Relaxed surfaces of CY2S (C2/m)

Miller indices refer to the conventional cell with roughly a = 6.8 Å, b = 3.8 Å, c = 12.5 Å, beta = 97.4°. A slab's termination, or an adsorbate's site, needn't be the most stable one. Unless it was free, the lattice is the bulk crystal's, which may come from another functional.

A (11-3) slab (16 C, 16 S and 32 Y atoms), relaxed in r2SCAN:
64
Lattice="3.8645 0 0 -1.9817 31.5905 0 0 0 23.6338" pbc="T T F"
S 0.534 11.767 7.537
S 1.476 27.562 7.537
S 0.455 4.086 7.688
S 1.396 19.881 7.688
C 0.416 0.445 7.774
Y 2.466 13.863 7.834
C 0.416 15.334 7.794
C 1.358 16.24 7.774
Y -0.457 29.658 7.834
C 1.357 31.13 7.794
Y 2.407 6.058 7.89
Y -0.516 21.853 7.89
Y 2.227 1.911 8.04
Y 2.483 9.847 7.994
Y -0.696 17.706 8.04
Y -0.44 25.642 7.994
C 2.491 2.371 10.441
Y 0.542 7.954 10.39
Y 0.616 11.594 10.446
Y 0.726 15.73 10.402
C -0.432 18.166 10.441
Y 1.483 23.749 10.39
Y 1.557 27.389 10.446
Y 1.668 31.525 10.402
C 1.57 1.411 10.518
S 2.457 5.938 10.509
S 2.568 13.617 10.482
C 2.512 17.207 10.518
S -0.466 21.733 10.509
S -0.355 29.412 10.482
Y 0.419 3.838 10.63
Y 1.361 19.633 10.629
Y 1.836 1.845 13.004
Y -1.087 17.641 13.004
C 0.685 4.272 13.116
S 0.739 15.54 13.124
C 1.626 20.067 13.116
S 1.681 31.335 13.124
C 3.629 3.313 13.193
Y 2.47 5.748 13.232
S 0.629 7.862 13.152
Y 2.581 9.885 13.187
Y 2.655 13.525 13.244
C 0.706 19.108 13.192
Y -0.453 21.544 13.232
S 1.57 23.657 13.152
Y -0.342 25.68 13.187
Y -0.268 29.32 13.244
Y 0.028 3.772 15.593
Y 0.713 11.632 15.64
Y 0.969 19.568 15.593
Y 1.655 27.427 15.64
Y 0.789 15.42 15.744
Y 1.731 31.216 15.744
C 2.781 6.144 15.84
Y 0.731 7.616 15.8
C -0.142 21.939 15.84
Y 1.672 23.411 15.799
S 1.8 1.597 15.946
C 1.839 5.238 15.86
S 2.742 17.393 15.946
C -1.084 21.033 15.86
S 2.662 9.711 16.097
S -0.261 25.507 16.097

A (001) slab (4 C, 4 S and 8 Y atoms, net moment 1.7 μB), relaxed in r2SCAN:
16
Lattice="3.7553 0 0 -1.8776 3.3777 0 0 0 38.2313" pbc="T T F"
Y 1.878 1.509 7.738
S 0 0.368 9.356
Y 0 2.693 11.151
C 1.878 1.354 12.268
C 1.878 2.403 13.069
Y 0 1.068 14.186
S 1.878 0.019 15.977
Y 1.878 2.244 17.681
Y 1.878 0.002 20.55
S 1.878 2.227 22.254
Y 0 1.178 24.045
C 0 3.22 25.162
C 1.878 0.892 25.963
Y 1.878 2.931 27.081
S 0 1.878 28.875
Y 1.878 0.737 30.493

A (101) slab (16 C, 16 S and 32 Y atoms), relaxed in r2SCAN:
64
Lattice="3.7553 0 0 0 30.6322 0 0 0 25.1518" pbc="T T F"
C 0 0.115 7.535
C 0 15.431 7.535
S 0 3.911 8.05
S 0 19.227 8.05
Y 1.878 1.761 8.174
Y 1.878 17.077 8.174
S 0 11.579 8.34
S 0 26.895 8.34
Y 1.878 5.876 8.439
Y 1.878 21.192 8.439
Y 1.878 13.601 8.553
Y 1.878 28.918 8.553
Y 1.878 9.584 8.716
Y 1.878 24.9 8.716
C 0 15.272 8.832
C 0 30.588 8.832
C 1.878 1.832 10.445
C 1.878 17.148 10.445
Y 0 3.5 11.061
S 1.878 5.574 11.075
Y 0 7.643 11.077
Y 0 18.816 11.061
S 1.878 20.89 11.075
Y 0 22.959 11.077
Y 0 0.102 11.187
Y 0 11.287 11.237
Y 0 15.418 11.187
Y 0 26.604 11.237
S 1.878 13.357 11.273
S 1.878 28.674 11.273
C 1.878 1.75 11.773
C 1.878 17.066 11.773
C 0 3.714 13.378
C 0 19.03 13.378
S 0 7.422 13.879
Y 1.878 9.492 13.915
S 0 22.738 13.879
Y 1.878 24.808 13.915
Y 1.878 5.362 13.965
Y 1.878 20.678 13.965
Y 1.878 1.964 14.09
Y 1.878 13.136 14.075
S 0 15.206 14.076
Y 1.878 17.28 14.09
Y 1.878 28.453 14.075
S 0 30.522 14.076
C 0 3.632 14.707
C 0 18.948 14.706
C 1.878 5.508 16.32
C 1.878 20.824 16.32
Y 0 11.195 16.436
Y 0 26.512 16.436
Y 0 7.178 16.598
Y 0 22.494 16.598
Y 0 14.903 16.712
Y 0 30.22 16.712
S 1.878 9.201 16.812
S 1.878 24.517 16.812
Y 0 3.702 16.978
Y 0 19.018 16.978
S 1.878 1.552 17.102
S 1.878 16.868 17.102
C 1.878 5.349 17.617
C 1.878 20.665 17.617
